Relaxed point defects in SrBeSbH (P4/nmm)

Each is one defect in a periodic cell, named by the atoms that it adds and removes. Nearby atoms may have rearranged, and its site needn't be the most stable one. Unless it was free, the lattice is the bulk crystal's, which may come from another functional.

One H vacancy (Be16H15Sb16Sr16, charge +1), relaxed in r2SCAN+rVV10:
63
Lattice="-8.279 -8.279 0 8.279 -8.279 0 0 -8.279 9.0955" pbc="T T T"
H -1.033 -15.521 0.02
H 1.11 -13.53 0.004
H -1.028 -11.381 0.001
H -7.169 -9.233 0.005
H -1.031 -7.242 0.005
H -1.03 -3.105 0
Sr -3.106 -11.373 1.321
Sr 1.051 -11.388 1.331
Sr 5.173 -11.392 1.322
Sr 1.053 -7.242 1.326
Sr 5.162 -7.24 1.326
Sr 1.052 -3.095 1.33
Sr -2.983 -7.242 1.428
Sr 0.909 -15.521 1.477
Sb 3.107 -13.48 3.039
Sb -5.171 -9.279 3.038
Sb -1.072 -17.596 3.086
Sb -5.181 -13.447 3.062
Sb -1.071 -13.441 3.089
Sb -1.008 -9.307 3.088
Sb 3.099 -9.311 3.063
Sb -1.009 -5.174 3.087
Be 1.024 -17.573 4.531
Be 1.024 -13.476 4.534
Be 5.175 -13.482 4.537
Be -5.163 -11.372 4.513
Be -1.032 -11.375 4.538
Be 3.116 -11.387 4.514
Be 7.247 -11.382 4.537
Be -3.104 -9.288 4.538
Be 3.109 -7.239 4.526
Be -1.032 -15.518 4.57
Be 3.126 -15.519 4.552
Be -7.227 -13.463 4.567
Be -3.143 -13.445 4.567
Be 1.052 -9.307 4.567
Be 5.138 -9.325 4.567
Be -1.002 -7.24 4.574
Sb 1.037 -19.639 5.999
Sb 1.044 -15.526 6.023
Sb 5.191 -15.524 6.031
Sb -3.093 -11.353 6.005
Sb 1.036 -11.408 6.001
Sb 5.187 -11.418 6.006
Sb -3.132 -15.524 6.054
Sb 1.084 -7.244 6.064
Sr -5.177 -17.725 7.641
Sr -5.176 -13.323 7.641
Sr -1.033 -21.739 7.769
Sr -1.047 -17.589 7.757
Sr 3.104 -17.582 7.761
Sr -1.047 -13.456 7.758
Sr 3.104 -13.463 7.76
Sr -1.032 -9.306 7.768
H -3.099 -21.726 9.09
H 3.103 -19.658 9.084
H 1.031 -17.598 9.089
H 5.18 -17.596 9.09
H -3.169 -17.531 9.081
H 3.103 -15.522 9.094
H -3.169 -13.511 9.08
H 1.03 -13.446 9.089
H 3.103 -11.386 9.083

One Sb vacancy (Be16H16Sb15Sr16, charge -3), relaxed in r2SCAN+rVV10:
63
Lattice="-8.279 -8.279 0 8.279 -8.279 0 0 -8.279 9.0955" pbc="T T T"
H -7.244 -9.22 0.022
H -5.201 -7.17 0.008
Sr 1.03 -7.224 1.215
Sr -3.07 -11.42 1.302
Sr 5.171 -11.411 1.278
Sr 5.205 -7.205 1.337
Sr 1.034 -3.089 1.262
Sr 1.038 -11.415 1.408
Sr -3.123 -7.205 1.354
Sr 1.035 -15.473 1.452
Sb -1.068 -17.652 3
Sb -5.223 -13.486 3.001
Sb -5.166 -9.378 3.001
Sb 3.086 -9.335 3.035
Sb -1.008 -5.204 3.02
Sb -1.033 -9.331 3.053
Sb 3.063 -13.531 3.231
Sb -0.994 -13.544 3.27
Be -3.108 -17.519 4.497
Be 1.027 -17.124 4.548
Be -3.171 -13.403 4.487
Be 5.193 -13.39 4.498
Be -7.256 -13.292 4.472
Be -5.151 -11.425 4.457
Be 7.264 -11.415 4.461
Be -3.15 -9.233 4.501
Be 1.023 -9.207 4.545
Be -1.005 -7.255 4.511
Be 3.119 -7.258 4.487
Be -0.935 -11.433 4.569
Be 3.063 -11.43 4.555
Be -0.746 -15.681 4.713
Be 2.86 -15.672 4.714
Sb 1.049 -19.455 5.917
Be 1.049 -15.523 5.911
Sb -3.138 -15.471 5.968
Sb 5.227 -15.462 5.975
Sb -3.116 -11.3 5.982
Sb 5.206 -11.295 5.986
Sb 1.06 -11.228 6.038
Sb 1.056 -7.084 5.961
Sr -0.976 -13.477 7.553
Sr 3.044 -13.476 7.585
Sr -1.025 -21.668 7.704
Sr -1.015 -17.468 7.675
Sr 3.072 -17.461 7.673
Sr -5.185 -13.383 7.714
Sr -5.189 -17.518 7.77
Sr -1.023 -9.243 7.754
H -3.091 -13.447 9.015
H 1.029 -13.406 9.038
H 5.177 -13.444 9.02
H -1.048 -11.384 9.019
H 3.124 -11.373 9.04
H -1.003 -23.73 9.089
H 1.038 -21.702 9.081
H -1.006 -19.634 9.079
H 3.073 -19.622 9.08
H -3.076 -17.567 9.069
H 1.033 -17.597 9.067
H 5.158 -17.559 9.052
H -1.084 -15.465 9.08
H 3.144 -15.474 9.08

One Sb vacancy (Be16H16Sb15Sr16, charge +1), relaxed in r2SCAN+rVV10:
63
Lattice="-8.279 -8.279 0 8.279 -8.279 0 0 -8.279 9.0955" pbc="T T T"
H -1.036 -11.406 0.003
H -3.116 -9.312 0.01
H -3.117 -5.177 0.01
H -1.037 -3.083 0.003
Sr 1.041 -15.526 1.266
Sr -3.103 -11.389 1.331
Sr 1.045 -11.398 1.319
Sr 5.178 -11.374 1.327
Sr -3.118 -7.247 1.331
Sr 5.193 -7.247 1.291
Sr 1.045 -3.088 1.316
Sr 1.04 -7.244 1.428
Sb -0.992 -17.551 3.106
Sb -0.993 -13.495 3.107
Sb 3.053 -13.482 3.105
Sb -5.158 -13.438 3.068
Sb -5.226 -9.286 3.106
Sb -1.061 -9.331 3.071
Sb 3.122 -9.329 3.069
Sb -1.061 -5.156 3.069
Be -5.076 -15.522 4.514
Be -7.25 -13.378 4.501
Be 1.029 -9.389 4.501
Be -1.096 -7.243 4.514
Be -1.022 -19.644 4.55
Be -3.092 -17.596 4.556
Be 1.03 -17.398 4.581
Be -0.728 -15.524 4.597
Be 2.836 -15.522 4.576
Be 1.032 -13.648 4.581
Be -3.094 -13.454 4.556
Be 5.149 -13.446 4.565
Be -5.162 -11.368 4.558
Be -1.024 -11.401 4.551
Be 3.116 -11.4 4.557
Be -3.131 -9.327 4.567
Sb 1.042 -19.547 6.021
Sb -2.951 -15.525 5.997
Sb 5.034 -15.525 6.007
Sb 1.042 -11.499 6.022
Sb -3.097 -11.389 6.028
Sb 5.182 -11.383 6.027
Sb 1.049 -7.244 5.951
Sr -1.041 -21.733 7.709
Sr -5.166 -17.588 7.727
Sr -5.163 -13.457 7.726
Sr -1.042 -9.318 7.711
Sr -1.054 -17.611 7.781
Sr 3.122 -17.604 7.778
Sr -1.053 -13.432 7.78
Sr 3.118 -13.444 7.777
H 1.034 -21.728 9.049
H 7.242 -15.522 9.043
H 1.036 -9.317 9.048
H -3.089 -21.72 9.092
H -5.164 -19.652 9.094
H 3.114 -19.673 9.094
H 5.189 -17.605 9.092
H 1.033 -17.538 9.069
H -5.165 -15.523 9.066
H -0.978 -15.524 9.058
H 3.044 -15.521 9.072
H 1.035 -13.508 9.068

One Sb vacancy (Be16H16Sb15Sr16, charge -1), loosely relaxed in r2SCAN+rVV10:
63
Lattice="-8.279 -8.279 0 8.279 -8.279 0 0 -8.279 9.0955" pbc="T T T"
H 3.14 -11.345 -0.001
Sr -3.044 -11.401 1.32
Sr 1.05 -11.388 1.325
Sr 5.222 -11.371 1.331
Sr -3.111 -7.244 1.334
Sr 5.24 -7.244 1.332
Sr 1.051 -3.104 1.315
Sr 1.045 -15.52 1.385
Sr 1.059 -7.246 1.395
Sb -5.148 -13.445 3.048
Sb 3.117 -13.436 3.01
Sb -5.15 -9.349 2.981
Sb -1.001 -9.332 3.052
Sb 3.132 -9.328 3.053
Sb -1.004 -5.16 3.054
Sb -0.939 -17.516 3.236
Sb -0.939 -13.538 3.243
Be 2.827 -15.55 4.407
Be -0.986 -19.65 4.544
Be 5.143 -13.42 4.468
Be -7.223 -13.326 4.485
Be -0.981 -11.401 4.546
Be 3.111 -11.448 4.501
Be -5.163 -11.324 4.486
Be 1.056 -9.423 4.49
Be -3.136 -9.343 4.455
Be -1.097 -7.247 4.499
Be 3.108 -7.246 4.497
Be -3.109 -17.552 4.568
Be -3.111 -13.49 4.57
Be -1.048 -15.533 4.871
Be 0.924 -14.471 4.917
Be 0.917 -16.622 4.953
Sb 5.053 -15.524 5.92
Sb 1.022 -7.231 5.931
Sb 1.077 -19.432 5.972
Sb 1.073 -11.575 5.986
Sb -3.1 -11.38 5.993
Sb 5.182 -11.378 5.998
Sb -3.214 -15.523 6.086
Sr -1.025 -21.719 7.681
Sr -1.058 -17.563 7.707
Sr 3.134 -17.576 7.748
Sr -1.052 -13.482 7.698
Sr 3.138 -13.461 7.742
Sr -1.025 -9.318 7.679
Sr -5.201 -17.611 7.778
Sr -5.199 -13.429 7.772
H 1.051 -17.524 9.038
H 7.267 -15.523 9.035
H 1.046 -13.523 9.032
H -3.063 -21.737 9.077
H 1.008 -21.73 9.081
H -1.009 -19.682 9.073
H -3.084 -17.605 9.06
H 5.219 -17.591 9.083
H -5.192 -15.518 9.079
H -0.999 -15.517 9.06
H 3.079 -15.522 9.063
H -3.086 -13.437 9.055
H -1.015 -11.366 9.068
H 3.136 -11.42 9.091
H 1.008 -9.313 9.082

One Sb vacancy (Be16H16Sb15Sr16, charge -2, atomic moments summing to 0.4 μB), loosely relaxed in r2SCAN+rVV10:
63
Lattice="-8.279 -8.279 0 8.279 -8.279 0 0 -8.279 9.0955" pbc="T T T"
H -7.252 -9.227 0.022
H -5.194 -7.178 0.005
Sr -3.083 -11.408 1.304
Sr 5.191 -11.403 1.305
Sr -3.114 -7.213 1.342
Sr 1.031 -7.231 1.305
Sr 5.192 -7.206 1.304
Sr 1.036 -3.105 1.254
Sr 1.035 -15.48 1.427
Sr 1.041 -11.421 1.401
Sb -5.214 -13.48 3.006
Sb -5.169 -9.377 3.017
Sb 3.098 -9.339 3.039
Sb -1.009 -5.193 3.029
Sb -1.028 -17.626 3.066
Sb -1.028 -9.327 3.051
Sb 3.062 -13.535 3.219
Sb -0.976 -13.549 3.266
Be -3.101 -17.508 4.516
Be -3.147 -13.391 4.485
Be 5.192 -13.378 4.496
Be -7.241 -13.293 4.474
Be -5.165 -11.433 4.467
Be 7.254 -11.424 4.487
Be -3.129 -9.229 4.501
Be 1.039 -9.226 4.547
Be -1.028 -7.26 4.507
Be 3.106 -7.264 4.486
Be 1.067 -17.192 4.619
Be -0.956 -11.442 4.556
Be 3.056 -11.448 4.552
Be 2.933 -15.691 4.681
Be -0.87 -15.658 4.751
Be 1.053 -15.382 5.711
Sb 1.051 -19.475 5.944
Sb -3.158 -15.459 5.988
Sb 5.202 -15.458 5.984
Sb -3.119 -11.3 5.977
Sb 1.048 -11.28 6.018
Sb 5.194 -11.297 5.988
Sb 1.046 -7.096 5.958
Sr -1.025 -13.433 7.567
Sr 3.079 -13.431 7.608
Sr -1.028 -21.661 7.718
Sr -1.041 -17.487 7.674
Sr 3.089 -17.486 7.679
Sr -5.188 -13.372 7.737
Sr -1.016 -9.25 7.743
Sr -5.191 -17.532 7.762
H 1.037 -17.542 9.022
H -1.032 -15.478 9.026
H 3.098 -15.479 9.041
H 1.036 -13.455 9.004
H -3.075 -13.436 9.018
H 5.162 -13.435 9.026
H -1.052 -11.375 9.033
H -1.014 -23.748 9.081
H 1.04 -21.698 9.085
H -1.011 -19.629 9.081
H 3.091 -19.618 9.089
H -3.078 -17.571 9.073
H 5.168 -17.572 9.07
H 3.131 -11.372 9.051

One Sr vacancy (Be16H16Sb16Sr15, charge -2), relaxed in r2SCAN+rVV10:
63
Lattice="-8.279 -8.279 0 8.279 -8.279 0 0 -8.279 9.0955" pbc="T T T"
H -3.134 -13.438 0.02
H -5.153 -11.414 0.019
H -1.049 -11.353 0.024
H 3.123 -11.352 0.018
H -3.072 -9.331 0.013
H 1.04 -9.295 0.015
H 5.145 -9.33 0.019
H -1.014 -7.244 0.021
H 3.089 -7.244 0.025
H -3.074 -5.156 0.013
H 1.039 -5.194 0.015
H -1.049 -3.133 0.023
Sr 1.043 -11.406 1.349
Sr -3.126 -7.248 1.343
Sr 1.043 -3.078 1.347
Sr -3.098 -11.381 1.36
Sr 5.181 -11.381 1.359
Sr 1.043 -7.245 1.383
Sr 5.201 -7.245 1.362
Sb -1.016 -17.573 3.015
Sb -1.016 -13.471 3.015
Sb 3.069 -13.483 3.016
Sb -5.21 -9.287 3.015
Sb -5.172 -13.438 3.099
Sb -1.056 -9.324 3.091
Sb 3.107 -9.33 3.098
Sb -1.057 -5.164 3.092
Be -1.047 -19.604 4.536
Be -3.052 -17.628 4.545
Be 1.023 -17.581 4.494
Be -0.991 -15.523 4.471
Be 3.114 -15.524 4.48
Be 1.024 -13.462 4.495
Be -3.053 -13.414 4.545
Be 5.096 -13.428 4.545
Be 3.153 -11.455 4.539
Be -1.045 -11.44 4.536
Be -5.124 -11.313 4.541
Be -3.183 -9.338 4.543
Be -5.151 -15.523 4.559
Be -7.263 -13.444 4.571
Be 1.016 -9.321 4.57
Be -1.029 -7.244 4.56
Sb 1.049 -19.638 6.005
Sb -3.059 -15.52 5.995
Sb 1.05 -15.522 5.996
Sb 5.162 -15.522 6.002
Sb 1.049 -11.404 6.004
Sb 1.045 -7.244 6.023
Sb -3.084 -11.372 6.065
Sb 5.192 -11.391 6.063
Sr -5.199 -17.562 7.84
Sr -1.037 -17.59 7.769
Sr 3.103 -17.587 7.77
Sr -5.199 -13.485 7.837
Sr -1.033 -13.453 7.768
Sr 3.102 -13.456 7.768
Sr -1.006 -21.763 7.852
Sr -1.006 -9.282 7.855
H 1.038 -21.51 8.968
H -4.946 -15.521 8.962
H 7.021 -15.521 8.985
H 1.038 -9.535 8.97

One Be vacancy (Be15H16Sb16Sr16, charge -2), relaxed in r2SCAN+rVV10:
63
Lattice="-8.279 -8.279 0 8.279 -8.279 0 0 -8.279 9.0955" pbc="T T T"
H -0.985 -15.521 0.025
H 1.03 -13.455 0.014
H -7.248 -9.309 0.015
H -3.1 -9.309 0.022
H -5.169 -7.243 0.038
H -1.085 -7.244 0.039
H -3.102 -5.18 0.021
Sr -3.11 -11.397 1.344
Sr 1.053 -11.368 1.336
Sr 5.168 -11.37 1.343
Sr 1.033 -7.245 1.282
Sr 5.195 -7.241 1.287
Sr 1.057 -3.116 1.336
Sr 1.071 -15.525 1.433
Sr -3.131 -7.244 1.446
Sb -5.185 -13.506 3.041
Sb 3.094 -9.257 3.04
Sb -1.053 -17.586 3.083
Sb -1.053 -13.458 3.086
Sb 3.096 -13.395 3.064
Sb -5.186 -9.375 3.062
Sb -1.029 -9.307 3.088
Sb -1.025 -5.178 3.086
Be -1.018 -19.66 4.54
Be 1.08 -17.542 4.549
Be -5.163 -15.521 4.54
Be -3.139 -13.476 4.544
Be 1.082 -13.503 4.55
Be 5.101 -13.509 4.544
Be -5.158 -11.421 4.463
Be -1.017 -11.383 4.542
Be 3.117 -11.344 4.46
Be -3.183 -9.262 4.547
Be 1.045 -9.294 4.548
Be 5.141 -9.292 4.543
Be 1.045 -5.199 4.55
Be -1.04 -15.523 4.612
Be -0.993 -7.242 4.613
Sb 1.057 -19.68 6.005
Sb -3.144 -15.524 6.035
Sb 1.01 -15.522 6.017
Sb 5.227 -15.523 6.015
Sb -3.103 -11.401 6.002
Sb 1.059 -11.368 6.007
Sb 5.174 -11.369 6
Sb 1.098 -7.247 6.044
Sr -1.03 -21.751 7.734
Sr -1.051 -17.574 7.743
Sr 3.102 -17.563 7.658
Sr -1.054 -13.473 7.745
Sr 3.112 -13.481 7.656
Sr -1.028 -9.298 7.735
Sr -5.176 -17.597 7.807
Sr -5.171 -13.451 7.804
H -1.036 -19.665 9.09
H 3.109 -19.618 9.063
H 1.04 -17.595 9.061
H 5.175 -17.594 9.066
H 3.106 -15.526 9.068
H 1.037 -13.452 9.06
H 5.174 -13.451 9.064
H -1.035 -11.384 9.09
H 3.109 -11.433 9.061

One interstitial H atom (Be16H17Sb16Sr16, charge +1), loosely relaxed in r2SCAN+rVV10:
65
Lattice="-8.279 -8.279 0 8.279 -8.279 0 0 -8.279 9.0955" pbc="T T T"
H 1.064 -13.434 0.01
H 3.102 -11.43 0.049
H -3.124 -5.157 0.006
Sr 1.026 -15.512 1.305
Sr -3.105 -11.344 1.313
Sr 1.018 -11.339 1.334
Sr 5.194 -11.341 1.336
Sr -3.075 -7.243 1.292
Sr 1.025 -7.204 1.276
Sr 5.193 -7.21 1.267
Sr 1.045 -3.069 1.326
H 3.137 -13.824 1.648
Sb -1.041 -17.522 3.041
Sb -5.189 -13.361 3.026
Sb -1.079 -13.396 3.029
Sb -1.048 -9.242 3.048
Sb 3.096 -9.153 2.996
Sb -1.037 -5.12 3.043
Sb -5.176 -9.211 3.071
Sb 3.092 -13.315 3.377
Be -1.005 -19.583 4.504
Be 1.007 -17.667 4.539
Be -1.013 -15.462 4.518
Be -5.161 -15.388 4.51
Be -3.154 -13.522 4.521
Be -5.152 -11.31 4.519
Be -1.033 -11.311 4.499
Be 1.031 -9.369 4.496
Be 5.159 -9.367 4.495
Be -1.027 -7.183 4.53
Be 1.044 -5.251 4.525
Be 0.855 -13.605 4.567
Be 5.305 -13.612 4.606
Be 3.134 -11.011 4.555
Be -3.102 -9.385 4.551
Be 3.145 -15.564 4.662
Sb 1.067 -11.468 5.944
Sb 1.051 -19.735 5.992
Sb -3.093 -15.592 5.988
Sb 1.03 -15.612 6.045
Sb -3.092 -11.456 6
Sb 5.175 -11.459 5.963
Sb 1.048 -7.317 5.993
Sb 5.215 -15.619 6.072
Sr -1.046 -17.632 7.739
Sr -5.175 -13.477 7.717
Sr -1.014 -21.747 7.758
Sr -5.175 -17.608 7.751
Sr 3.098 -17.643 7.77
Sr -1.053 -13.469 7.754
Sr 3.1 -13.466 7.759
Sr -1.017 -9.36 7.751
H -3.098 -21.698 9.057
H -1.029 -19.668 9.088
H -7.231 -17.582 9.077
H -3.109 -17.58 9.064
H 1.022 -17.601 9.075
H 5.188 -17.608 9.074
H -5.173 -15.521 9.084
H -1.054 -15.536 9.062
H 3.098 -15.527 9.066
H 7.274 -15.534 9.07
H 1.027 -13.42 9.063
H -1.033 -11.4 9.094
H 3.101 -11.377 9.086

One interstitial H atom (Be16H17Sb16Sr16, charge -1), loosely relaxed in r2SCAN+rVV10:
65
Lattice="-8.279 -8.279 0 8.279 -8.279 0 0 -8.279 9.0955" pbc="T T T"
H -5.198 -11.386 0.034
H 5.124 -9.343 0.026
H 3.095 -7.274 0.015
H -3.125 -5.188 0.005
H 1.004 -5.192 0.01
H 5.167 -5.2 0.034
H -1.066 -3.148 0.026
Sr 1.03 -15.54 1.144
Sr -3.112 -11.391 1.316
Sr 1.027 -11.401 1.293
Sr -3.115 -7.264 1.304
Sr 1.02 -7.268 1.341
Sr 5.15 -11.423 1.364
Sr 5.163 -7.275 1.4
Sr 1.012 -3.123 1.398
Sb -1.052 -13.394 3.048
Sb -1.117 -17.694 3.111
Sb -5.228 -13.508 3.093
Sb 3.051 -13.501 3.112
Sb 3.045 -9.35 3.104
Sb -5.126 -9.346 3.062
Sb -1.066 -9.338 3.091
Sb -1.065 -5.241 3.115
H 0.886 -15.61 3.351
Be 1.08 -16.89 4.035
Be -0.402 -15.464 4.072
Be -3.139 -13.463 4.544
Be -5.201 -11.424 4.549
Be -1.003 -19.724 4.602
Be -3.168 -17.573 4.602
Be 3.184 -15.538 4.626
Be 5.132 -13.463 4.571
Be 1.008 -13.365 4.628
Be -1.002 -11.382 4.583
Be 3.097 -11.421 4.56
Be -3.105 -9.273 4.6
Be 0.983 -9.322 4.59
Be -1.038 -7.298 4.584
Be 3.066 -7.287 4.615
Be 0.996 -5.227 4.641
Sb 1.043 -19.708 6.022
Sb -3.124 -15.507 6.004
Sb -3.103 -11.378 6.016
Sb 5.147 -11.405 6.048
Sb 1.075 -15.47 6.086
Sb 5.197 -15.518 6.086
Sb 1.034 -11.357 6.08
Sb 0.987 -7.306 6.082
Sr -5.162 -17.597 7.748
Sr -1.046 -17.6 7.663
Sr 3.075 -17.627 7.742
Sr -5.189 -13.475 7.705
Sr -1.079 -13.467 7.745
Sr -1.047 -21.724 7.754
Sr 3.092 -13.456 7.809
Sr -1.089 -9.364 7.805
H 1.033 -21.733 9.06
H 3.102 -19.688 9.091
H -1.052 -19.647 9.074
H -3.089 -17.609 9.069
H 1.013 -17.596 9.074
H -5.159 -15.536 9.061
H -1.041 -15.549 9.078
H 7.176 -15.538 9.09
H 1.027 -9.384 9.065

One interstitial Sb atom (Be16H16Sb17Sr16, charge +1), relaxed in r2SCAN+rVV10:
65
Lattice="-8.279 -8.279 0 8.279 -8.279 0 0 -8.279 9.0955" pbc="T T T"
H -0.998 -15.517 0.018
H -7.234 -9.294 0.015
H -5.15 -7.194 0.02
H 3.121 -7.198 0.049
H 1.071 -9.318 0.07
H -1.037 -7.233 0.11
H 1.09 -5.151 0.069
H -2.956 -13.409 0.184
H -5.123 -11.219 0.209
H -1.055 -11.606 0.312
H -3.306 -9.338 0.306
Sr 5.132 -11.451 0.996
Sr 5.185 -7.295 1.269
Sr 1.028 -3.116 1.32
Sr 1.067 -15.532 1.359
Sr 1.105 -11.445 1.36
Sr -3.121 -7.2 1.418
Sr 1.068 -7.245 1.369
Sr -3.121 -11.428 1.65
Sb 7.01 -9.566 2.746
Sb 3.227 -13.396 2.97
Sb 3.065 -9.385 2.997
Sb -0.999 -5.232 3.048
Sb -0.968 -13.557 3.094
Sb -5.146 -13.529 3.105
Sb -1.043 -9.377 3.101
Sb -5.29 -9.354 3.168
Be -1.375 -15.772 4.034
Be 0.723 -17.943 4.198
Be 3.418 -15.494 4.391
Be 1.133 -13.067 4.389
Be 5.089 -9.286 4.412
Be 2.973 -7.369 4.423
Be 5.218 -13.314 4.543
Be 7.249 -11.471 4.474
Be 3.17 -11.394 4.539
Be -0.89 -7.277 4.53
Be 1.037 -5.183 4.545
Be -3.035 -13.335 4.564
Be -5.162 -11.461 4.616
Be -0.967 -11.457 4.604
Be -3.135 -9.2 4.613
Be 1.041 -9.139 4.554
Sb -3.098 -15.483 5.909
Sb 0.99 -19.658 6.006
Sb -0.197 -16.507 5.992
Sb 5.333 -15.387 6.008
Sb 1.775 -14.724 6.01
Sb 1.12 -11.171 6.005
Sb 5.252 -11.236 6.011
Sb -3.068 -11.307 6.056
Sb 1.108 -7.158 6.066
Sr 3.03 -17.456 7.66
Sr -0.913 -13.477 7.723
Sr -5.165 -13.436 7.728
Sr -1.005 -9.275 7.758
Sr -1.005 -21.713 7.857
Sr -5.167 -17.541 7.854
Sr 3.316 -13.228 8.147
Sr -1.215 -17.808 8.463
H 3.03 -19.602 8.941
H 5.11 -17.559 8.934
H -3.042 -13.569 8.946
H -0.973 -11.421 8.979
H 1.089 -21.755 9.084

One interstitial Sb atom (Be16H16Sb17Sr16, charge +3), relaxed in r2SCAN+rVV10:
65
Lattice="-8.279 -8.279 0 8.279 -8.279 0 0 -8.279 9.0955" pbc="T T T"
H 5.156 -9.317 0.041
H 3.121 -7.222 0.006
H -3.147 -5.202 0.014
H -1.105 -3.081 0.013
H -3.083 -13.484 0.063
Sr 1.144 -15.393 0.674
Sr 1.054 -3.154 1.133
Sr 1.046 -11.343 1.247
Sr 5.059 -11.458 1.253
Sr -3.089 -11.379 1.266
Sr -3.102 -7.264 1.312
Sr 1.034 -7.261 1.324
Sr 5.182 -7.278 1.402
Sb -5.211 -13.467 3.04
Sb -1.025 -13.319 3.047
Sb -1.14 -18.058 3.083
Sb 3.023 -13.486 3.083
Sb -5.157 -9.452 3.118
Sb 3.06 -9.353 3.088
Sb -1.055 -9.348 3.062
Sb -1.057 -5.267 3.062
Sb 0.727 -16.071 3.583
Be 1.014 -18.532 4.224
Be -3.151 -13.372 4.487
Be 5.146 -13.44 4.518
Be -1.004 -7.308 4.539
Be 3.051 -7.251 4.51
Be 3.284 -15.388 4.633
Be 0.994 -13.139 4.636
Be -5.207 -11.542 4.628
Be 3.103 -11.396 4.574
Be -0.988 -11.284 4.62
Be 5.091 -9.363 4.569
Be -3.039 -9.264 4.617
Be 0.992 -9.233 4.597
Be 1.001 -5.186 4.561
Be 7.315 -11.69 4.71
Be -1.093 -14.784 4.937
Sb -3.106 -15.499 5.967
Sb 5.184 -11.396 6.038
Sb -3.106 -11.344 6.019
Sb 5.219 -15.486 6.064
Sb 1.048 -11.235 6.117
Sb 1.033 -7.191 6.065
Sb 1.051 -19.725 6.2
Sb 1.018 -15.292 6.221
Sr -5.103 -17.606 7.68
Sr -5.088 -13.415 7.651
Sr -1.108 -21.696 7.752
Sr -1.066 -17.562 7.751
Sr 3.119 -17.558 7.767
Sr 3.182 -13.407 7.816
Sr -1.104 -9.32 7.767
Sr -1.12 -13.385 7.864
H 1.055 -21.552 8.868
H -4.999 -15.511 8.895
H 3.078 -19.66 9.015
H 1.032 -17.556 9.035
H 1.047 -13.531 8.988
H 1.058 -9.341 8.954
H -5.129 -19.626 9.054
H -1.033 -19.641 9.065
H -3.101 -17.587 9.087
H -1.033 -15.514 9.088
H 7.163 -15.519 9.061

One interstitial Sb atom (Be16H16Sb17Sr16, charge -1), relaxed in r2SCAN+rVV10:
65
Lattice="-8.279 -8.279 0 8.279 -8.279 0 0 -8.279 9.0955" pbc="T T T"
H 1.059 -13.474 0.044
H 1.032 -9.325 0.022
H -1.041 -7.25 0.033
H 3.106 -7.252 0.038
H -1.017 -15.554 0.052
H -7.28 -9.29 0.051
H -5.194 -7.212 0.068
H 1.025 -5.175 0.05
H -2.944 -13.436 0.232
H -1.063 -11.533 0.245
H -5.157 -11.217 0.244
H -3.259 -9.343 0.238
Sr 5.183 -11.391 1.01
Sr 1.107 -11.384 1.347
Sr 1.027 -7.259 1.357
Sr 5.19 -7.315 1.36
Sr -3.087 -7.196 1.355
Sr 0.975 -3.091 1.359
Sr 1.04 -15.519 1.479
Sr -3.097 -11.383 1.657
Sb -1.207 -17.763 2.906
Sb 3.272 -13.297 2.881
Sb -5.208 -13.461 3.058
Sb -1.011 -13.504 3.136
Sb -5.203 -9.27 3.132
Sb -1.008 -9.308 3.077
Sb 3.061 -9.272 3.054
Sb -0.991 -5.216 3.058
Be 0.931 -18.081 4.299
Be -1.498 -15.651 4.318
Be 3.579 -15.395 4.3
Be 1.136 -12.962 4.276
Be 5.238 -13.434 4.508
Be 7.237 -11.464 4.51
Be 3.144 -11.315 4.486
Be 5.088 -9.325 4.525
Be -3.151 -13.502 4.571
Be -5.218 -11.398 4.56
Be -0.974 -11.374 4.561
Be -3.075 -9.269 4.571
Be 1.034 -9.112 4.602
Be -0.833 -7.256 4.582
Be 2.932 -7.233 4.574
Be 1.035 -5.357 4.597
Sb 0.139 -16.462 5.834
Sb 1.965 -14.548 5.824
Sb 0.991 -19.864 6.005
Sb -3.321 -15.561 5.997
Sb 5.396 -15.483 5.983
Sb -3.099 -11.389 6.016
Sb 5.176 -11.388 6.021
Sb 1.102 -11.179 5.99
Sb 1.047 -7.232 6.165
Sr 2.966 -17.475 7.547
Sr -0.908 -13.587 7.555
Sr -1.03 -9.316 7.749
Sr -5.176 -13.453 7.774
Sr -1.032 -21.746 7.871
Sr -5.201 -17.573 7.885
Sr -1.23 -17.785 8.211
Sr 3.271 -13.275 8.253
H 3.05 -19.569 8.946
H 5.096 -17.533 8.929
H -3.012 -13.522 8.936
H -0.966 -11.458 8.931

One interstitial Sb atom (Be16H16Sb17Sr16, charge -3), loosely relaxed in r2SCAN+rVV10:
65
Lattice="-8.279 -8.279 0 8.279 -8.279 0 0 -8.279 9.0955" pbc="T T T"
H -5.208 -11.342 0.005
H -7.264 -9.26 0.017
H 1.003 -9.222 0.008
H -1.133 -7.221 0.14
H -3.197 -5.106 0.106
H 1.068 -5.005 0.14
H -0.992 -2.993 0.215
Sr -2.927 -11.517 0.843
Sr 0.858 -15.246 0.879
Sr 5.129 -7.186 1.215
Sr 1.054 -11.304 1.273
Sr -3.271 -7.241 1.289
Sr 0.993 -7.166 1.375
Sr 5.114 -11.33 1.457
Sr 1.104 -2.945 1.573
Sb 3.097 -9.179 3.013
Sb -5.157 -13.588 3.125
Sb -1.11 -13.421 3.1
Sb 2.965 -13.192 3.142
Sb -0.822 -9.339 3.135
Sb -1.269 -17.462 3.158
Sb -4.292 -10.223 3.237
Sb -1.092 -5.138 3.172
Sb 2.134 -16.526 3.302
Be -1.949 -7.389 4.017
Be 4.921 -14.2 4.073
Be -4 -7.93 4.125
Be 3.111 -11.13 4.512
Be -1.164 -19.546 4.567
Be -7.239 -13.487 4.585
Be -3.137 -13.459 4.624
Be 0.962 -13.431 4.621
Be -1.022 -11.383 4.582
Be 1.188 -9.193 4.578
Be 4.984 -9.192 4.614
Be 3.092 -7.318 4.627
Be -1.12 -15.429 4.7
Be -5.11 -11.803 4.807
Be 0.565 -17.365 4.852
Be -2.618 -9.427 4.878
Sb 1.043 -19.542 5.959
Sb 1.013 -11.295 6.029
Sb -3.162 -15.432 6.12
Sb 5.114 -11.236 6.067
Sb 1.077 -7.195 6.101
Sb 5.151 -15.586 6.244
Sb -2.996 -11.474 6.217
Sb 0.831 -15.325 6.266
Sr -1.059 -21.661 7.373
Sr 3.009 -13.385 7.641
Sr -5.227 -17.532 7.731
Sr 3.014 -17.53 7.7
Sr -1.081 -17.46 7.756
Sr -5.189 -13.361 7.763
Sr -1.034 -9.343 7.806
Sr -1.058 -13.367 8.061
H 5.17 -13.533 8.827
H 0.951 -21.49 8.877
H -0.883 -19.641 8.859
H 7.083 -15.434 8.904
H -5.24 -15.445 9.035
H 3.098 -19.557 9.075
H 5.127 -17.594 9.093
H -3.143 -17.547 9.054
H 3.028 -15.443 9.078
